Relaxed point defects in SiBeN2 (Pmc21)

Each is one defect in a periodic cell, named by the atoms that it adds and removes. Nearby atoms may have rearranged, and its site needn't be the most stable one. Unless it was free, the lattice is the bulk crystal's, which may come from another functional.

One N vacancy (Be32N63Si32, net moment 1 μB), relaxed in r2SCAN:
127
Lattice="-5.7318 0 -9.3398 0 0 18.6796 5.7318 9.9247 0" pbc="T T T"
Si -2.88 3.323 -7.005
Be -1.435 5.79 -7.01
Si 0 8.295 -6.997
Be -4.166 0.781 -6.927
N -2.866 3.286 -5.257
N 0 8.252 -5.251
N -4.286 0.821 -5.225
N -1.433 5.791 -5.24
Si -2.856 1.648 -4.658
Be -1.438 4.136 -4.68
Si 0 6.599 -4.67
Be 1.434 9.09 -4.66
N -2.865 1.682 -2.918
N -1.439 4.144 -2.917
N 0 6.64 -2.922
N 1.433 9.099 -2.898
Si 0 3.336 -2.362
Be -4.303 0.833 -2.342
Be -1.43 0.833 -2.346
Si -2.864 3.331 -2.333
Be -1.435 5.791 -2.34
Be 1.435 5.791 -2.34
Si 0 8.286 -2.333
Si 2.868 8.289 -2.334
N -4.298 0.826 -0.565
N -1.437 0.824 -0.593
N -2.864 3.285 -0.585
N 0 3.318 -0.632
N -1.435 5.788 -0.567
N 1.435 5.788 -0.567
N 0 8.246 -0.584
N 2.869 8.25 -0.584
Si -2.856 1.635 -0.014
Si 0 1.675 0.004
Be -1.418 4.126 -0.002
Be 1.418 4.126 -0.002
Si 0 6.595 -0.002
Si 2.866 6.599 -0.002
Be 1.433 9.096 -0.006
Be 4.303 9.112 -0.014
N -2.849 1.668 1.747
N 0 6.63 1.748
N 2.865 6.633 1.748
N -1.41 4.095 1.766
N 1.41 4.095 1.766
N 1.432 9.095 1.769
N 4.301 9.123 1.778
Be -4.309 0.821 2.332
Si -2.852 3.323 2.334
Be -1.411 5.76 2.333
Be 1.411 5.76 2.333
Si 0 8.277 2.334
Si 2.861 8.277 2.334
Be -1.566 0.781 2.413
Si 0 3.164 2.351
N -4.299 0.826 4.099
N -1.446 0.821 4.115
N -2.865 3.286 4.083
N 0 3.334 4.145
N -1.435 5.79 4.103
N 1.435 5.79 4.103
N 0 8.246 4.082
N 2.868 8.248 4.082
Si 0 1.665 4.642
Si -2.876 1.648 4.681
Be -1.427 4.143 4.677
Be 1.427 4.143 4.677
Si 0 6.597 4.67
Si 2.865 6.6 4.67
Be 1.432 9.094 4.665
Be 4.297 9.09 4.68
N -2.867 1.682 6.421
N 0 1.674 6.408
N -1.437 4.144 6.45
N 1.437 4.144 6.45
N 0 6.641 6.42
N 2.866 6.642 6.419
N 1.432 9.1 6.433
N 4.299 9.099 6.442
Be -4.302 0.833 6.994
Be -1.428 0.833 6.997
Si -2.868 3.331 7.007
Si 0 3.324 6.996
Be -1.433 5.792 7.004
Be 1.433 5.792 7.004
Si 0 8.289 7.002
Si 2.864 8.289 7.006
N -4.295 0.824 8.747
N -1.433 0.826 8.775
N -2.868 3.285 8.755
N 0 3.285 8.751
N -1.431 5.79 8.776
N 1.431 5.79 8.776
N 0 8.253 8.754
N 2.863 8.25 8.756
Si -2.876 1.635 9.326
Si 0 1.639 9.334
Be -1.435 4.131 9.333
Be 1.435 4.131 9.333
Si 0 6.605 9.338
Si 2.866 6.599 9.338
Be 1.428 9.112 9.326
Be 4.298 9.096 9.333
N -2.883 1.668 11.087
N 0 1.675 11.087
N -1.438 4.131 11.107
N 1.438 4.131 11.107
N 2.866 6.633 11.087
N 0 6.651 11.089
N 1.431 9.123 11.117
N 4.3 9.095 11.109
Be -1.423 0.821 11.671
Si 0 3.326 11.671
Be 1.435 5.79 11.67
Si 2.871 8.277 11.674
N -1.433 0.826 13.439
N 0 3.288 13.418
N 1.433 5.791 13.44
N 2.864 8.248 13.422
Si 0 1.64 14.002
Be 1.438 4.136 13.999
Si 2.867 6.6 14.009
Be 4.3 9.094 14.005
N 0 1.682 15.744
N 1.439 4.144 15.763
N 2.866 6.642 15.759
N 4.299 9.1 15.773
